Relaxed point defects in Bi4Ti3O12 (Pc)

Each is one defect in a periodic cell, named by the atoms that it adds and removes. Nearby atoms may have rearranged, and its site needn't be the most stable one. Unless it was free, the lattice is the bulk crystal's, which may come from another functional.

One Bi vacancy (Bi31O96Ti24, charge -3), relaxed in r2SCAN:
151
Lattice="-1.7951 0 10.7789 -0.8976 -10.8207 5.3895 15.8954 0 5.407" pbc="T T T"
O 3.307 -0.142 2.222
Bi 1.763 -4.104 3.084
O 1.321 -1.745 3.514
Ti 3.674 -1.365 3.657
O 5.393 -1.042 3.971
Bi 9.055 -1.493 4.101
O -0.655 -5.625 4.612
O -0.569 -0.22 4.704
O 3.051 -5.226 4.771
O 3.231 -2.49 5.266
O 7.533 -5.354 5.383
O 7.514 -2.652 5.392
Ti -0.864 -9.427 5.647
Ti -0.935 -4.149 5.605
Bi 1.303 -1.391 5.787
O 0.89 -3.706 6.145
O 0.933 -9.248 6.195
Ti 3.205 -9.388 6.297
Ti 3.216 -4.161 6.285
Bi 6.073 -6.641 6.382
O 12.067 -2.544 6.39
Bi 6.068 -1.234 6.393
O 11.493 -5.139 6.703
O 4.943 -4.401 6.675
Bi 8.625 -3.925 6.793
O 15.269 -2.525 6.933
O -1.028 -10.601 7.411
O 9.522 -7.128 7.448
O -1.064 -5.161 7.378
O 9.531 -1.714 7.443
O 2.468 -5.465 7.587
O 2.423 -0.074 7.585
Ti 11.274 -6.741 7.671
Ti 11.28 -1.349 7.677
Bi 13.368 -4.097 7.769
O 2.83 -8.348 7.942
O 2.752 -2.868 7.913
O 7.059 -8.187 8.073
O 7.076 -5.48 8.078
O 7.067 -2.77 8.079
O 7.071 -0.064 8.084
Ti -1.372 -6.749 8.309
O 13.359 -6.383 8.257
O 13.418 -0.951 8.282
Bi 0.864 -9.429 8.431
Bi 0.858 -4.067 8.413
Ti 15.384 -1.351 8.356
O 0.449 -7.082 8.861
O 0.43 -1.709 8.883
Ti 2.772 -6.735 8.96
Ti 2.769 -1.345 9.028
Bi 5.586 -9.609 9.051
O 11.604 -8.286 9.084
Bi 5.608 -4.197 9.071
O 11.617 -2.876 9.093
O 4.488 -6.442 9.33
O 11.042 -5.69 9.413
O 4.486 -1.028 9.351
O 11.054 -0.281 9.397
Bi 8.16 -6.908 9.48
Bi 8.158 -1.492 9.492
O 14.875 -8.292 9.6
O 14.794 -2.866 9.644
O 9.075 -9.124 10.145
O -1.466 -5.625 10.069
O 9.076 -3.701 10.142
O -1.482 -0.227 10.098
O 1.99 -5.292 10.25
O 1.963 -10.72 10.276
Ti 10.822 -9.484 10.379
Bi 12.885 -6.756 10.425
Ti 10.817 -4.074 10.382
Bi 12.892 -1.393 10.464
O 2.334 -7.913 10.596
O 2.339 -2.493 10.634
O 6.624 -10.769 10.773
O 6.619 -8.055 10.778
O 6.625 -5.351 10.77
O 6.616 -2.639 10.775
O 12.987 -9.858 10.968
O 12.952 -4.464 10.977
Bi 0.43 -6.776 11.194
Bi 0.382 -1.322 11.159
O -0.026 -9.099 11.58
O -0.02 -3.718 11.577
Ti 2.344 -9.455 11.722
Ti 2.345 -4.063 11.721
O 11.164 -7.955 11.782
Bi 5.173 -6.647 11.773
O 11.171 -2.541 11.784
Bi 5.152 -1.226 11.781
O 4.058 -9.783 12.027
O 4.062 -4.365 12.035
O 10.623 -10.556 12.093
O 10.607 -5.138 12.104
Bi 7.709 -9.347 12.174
Bi 7.702 -3.917 12.183
O 14.381 -7.981 12.34
O 14.375 -2.522 12.328
O -1.901 -10.573 12.797
O 8.631 -7.121 12.841
O -1.985 -5.155 12.771
O 8.63 -1.7 12.835
O 1.554 -5.508 12.904
Bi 12.459 -9.459 13.132
Ti 10.375 -6.751 13.076
Ti 10.373 -1.327 13.075
Bi 12.441 -4.056 13.158
O 1.91 -8.296 13.258
O 1.894 -2.931 13.34
O 6.168 -8.177 13.465
O 6.184 -5.479 13.463
O 6.165 -2.771 13.474
O 6.173 -0.071 13.468
O 12.531 -6.369 13.664
Ti 14.492 -1.333 13.728
O 12.525 -0.937 13.671
Ti -2.2 -6.764 13.77
Bi -0.035 -9.369 13.855
O -0.393 -7.066 13.951
Bi 4.721 -9.588 14.481
O 10.72 -8.281 14.48
Ti 1.874 -6.753 14.497
Bi 4.714 -4.208 14.475
O 10.716 -2.866 14.472
O 3.624 -6.438 14.71
O 10.164 -5.68 14.79
O 10.164 -0.27 14.792
Bi 7.278 -6.906 14.872
O 13.941 -8.27 15.028
O 13.917 -2.863 15.028
O 8.179 -9.124 15.526
O 8.181 -3.702 15.536
O 1.056 -10.734 15.669
Ti 9.923 -9.502 15.761
Ti 9.932 -4.061 15.764
O 1.627 -8.003 15.909
Bi 11.991 -6.781 15.853
Bi 12.012 -1.324 15.853
O 5.715 -10.754 16.168
O 5.725 -8.064 16.156
O 12.071 -9.885 16.362
Ti 14.028 -9.475 16.434
O 12.061 -4.463 16.355
Ti 14.047 -4.076 16.43
O 10.265 -7.956 17.16
O 9.707 -10.549 17.481
O 3.113 -9.828 17.485
Bi 6.822 -9.334 17.573
O 13.402 -7.957 17.71
Bi 11.556 -9.41 18.544

One interstitial O atom (Bi32O97Ti24, charge -2), loosely relaxed in r2SCAN:
153
Lattice="-1.7951 0 10.7789 -0.8976 -10.8207 5.3895 15.8954 0 5.407" pbc="T T T"
O 2.902 -0.12 1.975
O 5.151 -0.001 2.467
Bi 1.896 -3.98 3.078
O 1.208 -1.762 3.44
Ti 3.958 -1.202 3.465
Bi 9.102 -1.439 4.2
O 5.495 -1.587 4.304
O -0.636 -5.653 4.697
O -0.607 -0.224 4.671
O 2.991 -5.391 4.852
O 3.109 -2.664 5.041
O 7.574 -5.348 5.481
O 7.58 -2.681 5.514
Bi 1.363 -6.85 5.719
Bi 1.372 -1.441 5.662
O 0.817 -3.701 6.148
O 0.725 -8.999 6.153
Ti 3.332 -4.089 6.271
Ti 3.405 -9.663 6.382
O 12.041 -2.52 6.377
Bi 6.11 -6.632 6.505
O 5.059 -4.264 6.501
Bi 6.098 -1.266 6.526
O 11.473 -5.117 6.712
O 15.223 -2.517 6.899
Bi 8.655 -3.942 6.957
O -1.076 -10.572 7.374
O -1.074 -5.127 7.407
O 9.507 -7.08 7.463
O 2.519 -5.492 7.536
O 9.516 -1.7 7.46
O 2.532 -0.075 7.51
Ti 11.254 -6.727 7.691
Ti 11.246 -1.313 7.686
O 2.809 -8.338 7.794
Bi 13.308 -4.033 7.766
O 2.811 -2.864 7.781
O 7.072 -8.125 8.148
O 7.126 -10.799 8.155
O 7.108 -5.426 8.17
O 7.106 -2.752 8.188
O 13.365 -6.331 8.267
Ti 15.314 -1.338 8.315
O 13.363 -0.941 8.263
Bi 0.766 -9.459 8.362
Bi 0.903 -4.013 8.392
O 0.428 -1.694 8.698
O 0.404 -7.046 8.821
Ti 2.865 -6.796 8.964
Ti 2.842 -1.348 8.975
O 11.593 -8.273 9.08
O 11.588 -2.865 9.09
Bi 5.678 -9.532 9.281
O 4.556 -6.541 9.295
Bi 5.688 -4.117 9.273
O 4.537 -1.069 9.314
O 11.016 -5.68 9.409
O 11.015 -0.255 9.398
O 14.718 -8.269 9.596
Bi 8.18 -6.868 9.601
O 14.72 -2.875 9.616
Bi 8.182 -1.429 9.586
O 2.116 -10.796 10.145
O 9.061 -9.113 10.098
O -1.514 -5.668 10.105
O -1.457 -0.197 10.051
O 2.059 -5.373 10.235
O 9.06 -3.731 10.169
O 1.988 -0.003 10.255
Ti 10.78 -9.471 10.382
Ti 10.791 -4.074 10.391
O 2.296 -2.611 10.441
O 2.315 -7.98 10.496
Bi 12.842 -6.774 10.462
Bi 12.836 -1.371 10.461
O 6.63 -2.655 10.835
O 6.669 -10.791 10.864
O 6.657 -8.034 10.9
O 6.66 -5.354 10.856
O 12.919 -9.876 10.966
Ti 14.857 -9.475 10.991
O 12.922 -4.462 10.986
Ti 14.878 -4.09 11.016
Bi 0.454 -6.786 11.089
Bi 0.347 -1.44 11.05
O -0.044 -9.109 11.535
Ti 2.427 -9.515 11.634
O -0.022 -3.806 11.58
Ti 2.425 -4.089 11.663
O 11.137 -7.939 11.778
O 11.136 -2.522 11.78
O 4.136 -9.749 11.855
O 4.136 -4.294 11.913
Bi 5.151 -1.078 11.915
Bi 5.225 -6.614 11.96
O 10.561 -10.53 12.096
O 10.592 -5.114 12.121
O 14.265 -7.919 12.317
Bi 7.705 -3.885 12.294
O 14.291 -2.506 12.282
Bi 7.693 -9.338 12.359
O -1.973 -10.54 12.771
O -1.989 -5.132 12.807
O 8.615 -7.068 12.871
O 8.601 -1.669 12.868
O 1.689 -5.489 12.962
Ti 10.35 -6.722 13.092
Ti 10.35 -1.311 13.075
Bi 12.392 -9.424 13.162
O 1.917 -8.297 13.192
Bi 12.405 -4.027 13.167
O 1.913 -2.79 13.162
O 6.191 -8.092 13.548
O 6.265 -10.817 13.562
O 6.2 -5.394 13.55
O 6.158 -2.692 13.584
Ti 14.454 -6.719 13.718
O 12.486 -6.328 13.679
Ti 14.469 -1.318 13.681
O 12.491 -0.943 13.667
Bi 0.027 -9.414 13.798
O -0.516 -7.127 14.208
Ti 1.983 -6.804 14.417
O 10.704 -8.265 14.471
O 10.693 -2.859 14.472
Bi 4.723 -9.527 14.709
Bi 4.757 -4.01 14.707
O 3.679 -6.632 14.781
O 10.131 -5.676 14.806
O 10.132 -0.275 14.802
O 13.896 -8.277 15
Bi 7.29 -6.81 14.96
O 13.983 -2.861 15.031
O 8.177 -9.081 15.543
O 8.168 -3.697 15.529
Ti 9.905 -9.468 15.772
Ti 9.896 -4.066 15.775
Bi 11.931 -1.368 15.843
O 1.336 -8.046 15.878
Bi 11.974 -6.757 15.861
O 5.827 -10.744 16.226
O 5.755 -8.044 16.239
O 12.041 -9.855 16.347
O 12.053 -4.447 16.346
Ti 14.011 -9.494 16.405
Ti 14.03 -4.084 16.433
O 3.369 -9.621 16.747
O 10.248 -7.934 17.172
O 9.677 -10.534 17.486
Bi 6.871 -9.295 17.687
O 13.417 -7.913 17.691
Bi 11.525 -9.431 18.538
Ti 13.55 -6.712 19.099

One interstitial O atom (Bi32O97Ti24, charge -1, atomic moments summing to 0.9 μB), loosely relaxed in r2SCAN:
153
Lattice="-1.7951 0 10.7789 -0.8976 -10.8207 5.3895 15.8954 0 5.407" pbc="T T T"
O 3.022 -0.123 1.987
O 4.964 -0.048 2.541
Bi 1.838 -3.993 3.057
O 1.244 -1.743 3.437
Ti 3.907 -1.316 3.576
Bi 9.087 -1.43 4.184
O 5.502 -1.643 4.306
O -0.619 -5.646 4.685
O -0.607 -0.224 4.667
O 2.954 -5.377 4.847
O 3.115 -2.631 5.088
O 7.58 -5.348 5.474
O 7.585 -2.675 5.511
Bi 1.32 -6.82 5.711
Bi 1.337 -1.417 5.673
O 0.762 -9.025 6.16
O 0.829 -3.705 6.154
Ti 3.406 -9.555 6.279
Ti 3.31 -4.09 6.284
O 12.043 -2.522 6.376
Bi 6.112 -6.626 6.49
O 5.039 -4.288 6.51
Bi 6.105 -1.261 6.537
O 11.476 -5.118 6.706
Bi 8.662 -3.94 6.944
O 15.228 -2.518 6.902
O -1.059 -10.566 7.376
O -1.057 -5.143 7.394
O 9.508 -7.088 7.472
O 2.502 -5.502 7.535
O 9.514 -1.693 7.469
O 2.515 -0.088 7.513
Ti 11.255 -6.724 7.688
Ti 11.25 -1.311 7.684
O 2.819 -8.327 7.807
Bi 13.305 -4.026 7.763
O 2.813 -2.882 7.818
O 7.071 -10.809 8.15
O 7.075 -8.123 8.158
O 7.114 -5.426 8.16
O 7.111 -2.753 8.188
O 13.375 -6.335 8.261
Ti 15.332 -1.327 8.31
O 13.372 -0.942 8.26
Bi 0.821 -9.424 8.38
Bi 0.886 -4.025 8.394
O 0.424 -1.702 8.749
O 0.41 -7.082 8.816
Ti 2.864 -6.788 8.972
Ti 2.85 -1.346 8.979
O 11.6 -8.272 9.078
O 11.592 -2.865 9.084
Bi 5.694 -9.48 9.305
O 4.557 -6.52 9.304
Bi 5.683 -4.135 9.252
O 4.548 -1.069 9.321
O 11.02 -5.679 9.404
O 11.022 -0.26 9.4
O 14.741 -8.268 9.604
Bi 8.203 -6.858 9.581
O 14.752 -2.872 9.612
Bi 8.202 -1.436 9.579
O -1.462 -0.199 10.048
O 9.062 -9.111 10.101
O -1.486 -5.652 10.088
O 2.093 -10.801 10.183
O 2.042 -5.364 10.233
O 9.059 -3.725 10.164
Ti 10.784 -9.471 10.379
Ti 10.793 -4.071 10.387
O 2.319 -7.981 10.502
Bi 12.851 -6.774 10.457
O 2.307 -2.577 10.486
Bi 12.84 -1.365 10.456
O 6.658 -10.773 10.86
O 6.645 -8.047 10.873
O 6.664 -5.351 10.853
O 6.621 -2.649 10.851
O 12.93 -9.875 10.966
Ti 14.874 -9.479 10.999
O 12.932 -4.457 10.977
Ti 14.884 -4.081 11.012
Bi 0.363 -1.435 11.036
Bi 0.441 -6.793 11.089
O -0.041 -9.118 11.528
O -0.024 -3.754 11.566
Ti 2.421 -9.513 11.654
Ti 2.413 -4.086 11.672
O 11.141 -7.939 11.774
O 11.136 -2.521 11.776
O 4.131 -9.752 11.886
O 4.126 -4.312 11.917
Bi 5.188 -1.153 11.88
Bi 5.21 -6.596 11.953
O 10.568 -10.529 12.094
O 10.595 -5.116 12.113
O 14.283 -7.919 12.308
Bi 7.714 -3.901 12.298
O 14.313 -2.511 12.286
Bi 7.704 -9.334 12.352
O -1.955 -10.556 12.763
O -1.96 -5.144 12.788
O 8.614 -7.072 12.853
O 1.645 -5.501 12.942
O 8.597 -1.661 12.865
Ti 10.35 -6.727 13.083
Ti 10.345 -1.312 13.074
Bi 12.399 -9.431 13.156
O 1.911 -8.303 13.211
Bi 12.396 -4.028 13.159
O 1.911 -2.85 13.209
O 6.191 -8.096 13.541
O 6.21 -5.396 13.543
O 6.271 -10.814 13.565
O 6.156 -2.696 13.564
Ti 14.449 -6.724 13.711
O 12.491 -6.332 13.673
Ti 14.453 -1.321 13.682
O 12.497 -0.941 13.66
Bi -0.005 -9.429 13.779
O -0.509 -7.129 14.212
Ti 1.962 -6.782 14.397
O 10.698 -8.265 14.469
O 10.696 -2.858 14.466
Bi 4.746 -9.535 14.69
Bi 4.752 -4.017 14.705
O 3.657 -6.59 14.77
O 10.135 -5.675 14.799
O 10.138 -0.273 14.799
O 13.9 -8.274 14.999
Bi 7.291 -6.814 14.96
O 13.964 -2.858 15.023
O 8.171 -9.094 15.547
O 8.17 -3.689 15.515
O 1.109 -10.786 15.617
Ti 9.902 -9.47 15.772
Ti 9.895 -4.063 15.768
Bi 11.935 -1.364 15.846
O 1.345 -8.008 15.897
Bi 11.96 -6.762 15.856
O 5.814 -10.761 16.23
O 5.756 -8.048 16.232
O 12.043 -9.857 16.346
O 12.057 -4.449 16.343
Ti 14.003 -9.491 16.397
Ti 14.019 -4.082 16.419
O 3.359 -9.582 16.815
O 10.249 -7.934 17.168
O 9.681 -10.53 17.488
Bi 6.855 -9.304 17.68
O 13.429 -7.923 17.69
Bi 11.516 -9.429 18.541
Ti 13.553 -6.719 19.092

One interstitial Ti atom (Bi32O96Ti25, charge +4), loosely relaxed in r2SCAN:
153
Lattice="-1.7951 0 10.7789 -0.8976 -10.8207 5.3895 15.8954 0 5.407" pbc="T T T"
O 3.314 -0.12 2.152
Bi 1.701 -4.044 3.044
O 1.313 -1.677 3.449
Ti 3.672 -1.377 3.597
O 5.426 -1.117 3.858
Bi 9.117 -1.465 4.092
O -0.548 -5.635 4.643
O -0.6 -0.243 4.663
O 2.845 -5.337 4.847
O 3.198 -2.516 5.17
O 7.526 -5.302 5.411
O 7.573 -2.605 5.387
Bi 1.261 -6.808 5.715
Bi 1.279 -1.371 5.73
O 0.891 -9.18 6.117
Bi 5.97 -6.533 6.222
O 0.876 -3.685 6.152
Ti 3.227 -9.505 6.273
Ti 3.219 -4.058 6.28
O 12.108 -2.546 6.389
Bi 6.116 -1.195 6.447
O 4.946 -4.307 6.542
O 11.518 -5.136 6.7
Bi 8.687 -3.878 6.792
O 15.227 -2.551 6.916
O -1.035 -10.61 7.341
O -0.976 -5.204 7.348
O 9.537 -1.737 7.428
O 2.404 -5.528 7.54
O 2.459 -0.115 7.545
O 9.613 -7.108 7.618
Ti 11.474 -6.752 7.589
Ti 11.278 -1.331 7.666
Bi 13.372 -3.999 7.761
O 2.733 -8.34 7.866
O 2.797 -2.921 7.887
O 7.079 -2.679 8.067
O 7.138 0 8.086
O 6.898 -8.087 8.198
O 6.896 -5.427 8.224
Ti -1.38 -6.761 8.288
O 13.39 -6.376 8.253
Ti 15.365 -1.332 8.318
O 13.396 -0.922 8.264
Bi 0.812 -9.523 8.407
Bi 0.836 -4.036 8.421
O 0.499 -7.122 8.84
O 0.426 -1.692 8.823
Ti 2.63 -6.824 8.949
Ti 2.817 -1.365 8.99
Bi 5.474 -9.805 9.057
O 11.643 -8.289 9.089
Bi 5.551 -3.822 9.09
O 11.636 -2.881 9.067
O 4.469 -6.614 9.176
O 4.557 -1.152 9.286
Ti 6.267 -6.78 9.398
O 11.02 -0.286 9.374
O 11.06 -5.747 9.473
Bi 8.23 -1.411 9.489
O 14.834 -8.293 9.6
O 14.804 -2.873 9.599
Bi 9.19 -6.839 9.702
O -1.422 -5.633 10.034
O -1.508 -0.251 10.047
O 9.165 -8.989 10.121
O 9.099 -3.748 10.131
O 2.012 -10.734 10.225
O 1.986 -5.338 10.255
Ti 10.925 -9.563 10.357
Ti 10.848 -3.97 10.424
Bi 12.901 -1.33 10.448
Bi 12.938 -6.817 10.502
O 2.332 -7.939 10.584
O 2.331 -2.53 10.572
O 6.636 -2.652 10.73
O 6.636 -10.735 10.754
O 6.334 -5.362 10.785
O 12.937 -9.855 10.948
O 6.419 -7.97 10.872
Ti 14.931 -9.505 11.003
O 12.978 -4.493 10.961
Ti 14.921 -4.082 11.006
Bi 0.386 -1.391 11.1
Bi 0.398 -6.811 11.153
O -0.016 -9.17 11.543
O -0.027 -3.694 11.546
Ti 2.367 -9.499 11.694
O 11.138 -7.879 11.728
Ti 2.31 -4.068 11.703
O 11.184 -2.547 11.753
Bi 5.189 -1.227 11.796
O 10.605 -10.536 12.082
O 4.068 -9.785 12.053
O 10.592 -5.121 12.101
O 4.003 -4.35 12.133
Bi 7.65 -9.231 12.154
Bi 4.962 -6.564 12.184
Bi 7.703 -3.949 12.152
O 14.43 -7.957 12.291
O 14.367 -2.556 12.298
O -1.906 -5.202 12.739
O -1.964 -10.59 12.751
O 8.601 -7.055 12.812
O 8.642 -1.794 12.8
O 1.478 -5.526 12.934
Ti 10.341 -6.727 13.083
Ti 10.367 -1.339 13.052
Bi 12.382 -9.447 13.157
Bi 12.429 -4.074 13.156
O 1.875 -8.308 13.263
O 1.842 -2.912 13.279
O 6.135 -8.113 13.548
O 6.199 -2.733 13.457
O 6.183 -0.043 13.454
O 12.56 -6.378 13.634
O 6.163 -5.414 13.56
O 12.501 -0.962 13.631
Ti 14.474 -1.359 13.693
Bi -0.064 -9.487 13.797
O -0.463 -7.151 14.224
O 10.694 -8.289 14.438
Ti 1.856 -6.778 14.38
Bi 4.741 -9.598 14.525
O 10.739 -2.875 14.466
Bi 4.74 -3.999 14.56
O 3.596 -6.443 14.68
O 10.183 -5.682 14.792
O 10.116 -0.296 14.752
Bi 7.271 -6.86 14.949
O 13.974 -8.283 14.988
O 13.904 -2.866 15.004
O 1.118 -10.749 15.611
O 8.141 -9.108 15.583
O 8.19 -3.68 15.591
Ti 9.884 -9.502 15.742
Bi 12.002 -6.783 15.8
Ti 9.951 -4.063 15.757
Bi 12.038 -1.422 15.842
O 1.462 -7.932 15.973
O 5.764 -10.762 16.175
O 5.686 -8.017 16.207
O 12.067 -9.857 16.316
O 12.084 -4.478 16.334
Ti 14.036 -9.482 16.388
Ti 14.038 -4.107 16.393
O 10.27 -7.953 17.105
O 3.13 -9.851 17.434
O 9.713 -10.561 17.462
Bi 6.735 -9.282 17.628
O 13.49 -7.953 17.678
Bi 11.573 -9.526 18.521
Ti 13.589 -6.772 19.084

One interstitial Bi atom (Bi33O96Ti24, charge +5), relaxed in r2SCAN:
153
Lattice="-1.7951 0 10.7789 -0.8976 -10.8207 5.3895 15.8954 0 5.407" pbc="T T T"
O 3.33 -0.112 2.152
Bi 1.736 -4.055 3.042
O 1.341 -1.681 3.438
Ti 3.676 -1.38 3.587
O 5.438 -1.136 3.842
Bi 9.107 -1.409 4.154
O -0.591 -5.681 4.674
O -0.56 -0.253 4.685
O 2.911 -5.347 4.849
O 3.208 -2.526 5.151
O 7.544 -5.298 5.414
O 7.586 -2.604 5.405
Ti -0.932 -9.512 5.6
Bi 1.306 -6.814 5.736
Bi 1.304 -1.382 5.732
O 0.911 -9.164 6.125
Bi 5.972 -6.546 6.176
O 0.909 -3.739 6.15
Ti 3.244 -9.514 6.28
Ti 3.246 -4.061 6.271
O 12.146 -2.545 6.403
Bi 6.111 -1.196 6.468
O 4.978 -4.221 6.558
O 11.522 -5.118 6.69
Bi 8.703 -3.881 6.808
O 15.255 -2.545 6.914
O -1.049 -10.578 7.364
O -0.992 -5.192 7.374
O 9.56 -1.72 7.442
O 2.479 -5.537 7.547
O 2.462 -0.116 7.547
O 9.606 -7.096 7.634
Ti 11.42 -6.738 7.556
Ti 11.297 -1.371 7.709
Bi 13.385 -4.036 7.77
O 2.78 -8.335 7.867
O 2.8 -2.925 7.879
O 6.83 -8.184 8.035
O 6.896 -5.263 8.08
O 7.081 -2.629 8.079
O 13.413 -6.431 8.237
Ti -1.366 -6.764 8.292
Ti -1.38 -1.362 8.287
Ti 15.407 -1.339 8.325
O 13.441 -0.888 8.291
Bi 0.856 -9.476 8.425
Bi 0.879 -4.078 8.425
O 0.489 -7.113 8.836
O 0.453 -1.723 8.838
Ti 2.822 -6.806 8.973
Ti 2.82 -1.373 8.986
Bi 5.442 -9.833 9.06
Bi 5.472 -3.679 9.056
O 11.674 -2.856 9.076
O 11.472 -8.239 9.152
O 4.601 -6.608 9.186
O 4.585 -1.25 9.238
O 11.162 -5.636 9.419
O 11.056 -0.292 9.401
Bi 6.688 -6.729 9.488
Bi 8.238 -1.403 9.541
O 14.868 -8.311 9.595
O 14.846 -2.883 9.596
Bi 9.67 -7.122 9.952
O -1.454 -5.675 10.052
O -1.474 -0.268 10.07
O 2.026 -10.746 10.228
O 9.123 -9.258 10.184
O 2.073 -5.355 10.249
O 9.109 -3.681 10.155
Ti 10.938 -9.736 10.429
Ti 10.852 -3.963 10.425
Bi 13.073 -6.776 10.474
Bi 12.93 -1.339 10.475
O 2.376 -7.955 10.56
O 2.363 -2.546 10.566
O 6.654 -2.635 10.749
O 6.653 -10.768 10.783
O 12.936 -9.832 10.94
O 6.293 -5.272 10.904
Ti -1.82 -9.493 10.996
O 6.317 -8.116 10.969
O 13.014 -4.487 10.975
Ti 14.955 -4.073 11.013
Bi 0.456 -6.825 11.117
Bi 0.417 -1.418 11.11
O 0.014 -9.158 11.531
O -0.004 -3.736 11.533
O 10.994 -7.798 11.648
Ti 2.387 -9.508 11.691
Ti 2.34 -4.075 11.701
O 11.228 -2.543 11.755
Bi 5.216 -1.24 11.846
O 10.637 -10.551 12.13
O 4.078 -9.796 12.063
O 10.569 -5.108 12.092
Bi 7.662 -9.342 12.245
O 4.024 -4.343 12.167
Bi 7.757 -3.875 12.203
O 14.448 -7.943 12.275
Bi 4.895 -6.563 12.29
O 14.419 -2.549 12.291
O -1.917 -10.584 12.771
O 8.583 -7.051 12.848
O -1.905 -5.19 12.762
O 8.67 -1.783 12.773
O 1.521 -5.525 12.933
Ti 10.398 -1.367 13.041
Ti 10.317 -6.699 13.144
Bi 12.486 -9.485 13.196
O 1.893 -8.304 13.244
Bi 12.465 -4.107 13.16
O 1.844 -2.903 13.254
O 6.238 -10.807 13.493
O 6.223 -2.711 13.488
O 6.188 -0.049 13.482
O 6.13 -8.112 13.577
O 12.544 -6.4 13.619
O 6.162 -5.405 13.592
O 12.55 -0.952 13.618
Ti -2.272 -6.787 13.668
Bi -0.038 -9.483 13.807
O -0.432 -7.124 14.236
O 10.715 -8.301 14.429
Ti 1.869 -6.785 14.367
O 10.781 -2.89 14.461
Bi 4.758 -9.579 14.561
O 3.637 -6.488 14.627
Bi 4.765 -3.964 14.589
O 10.181 -5.678 14.809
O 10.158 -0.366 14.759
O 13.953 -8.328 14.963
Bi 7.275 -6.827 14.953
O 13.913 -2.882 15.007
O 1.136 -10.761 15.61
O 8.151 -9.139 15.576
O 8.209 -3.674 15.594
Ti 9.899 -9.498 15.738
Bi 12.027 -6.8 15.805
Ti 9.96 -4.04 15.77
Bi 12.117 -1.486 15.841
O 1.484 -7.945 15.963
O 5.772 -10.762 16.195
O 5.699 -8.022 16.205
O 12.09 -9.866 16.367
O 12.102 -4.485 16.35
Ti 14.056 -4.137 16.405
O 10.265 -7.956 17.096
O 3.139 -9.872 17.449
O 9.73 -10.561 17.484
Bi 6.808 -9.281 17.611
O 13.536 -7.951 17.664
Bi 11.56 -9.538 18.511
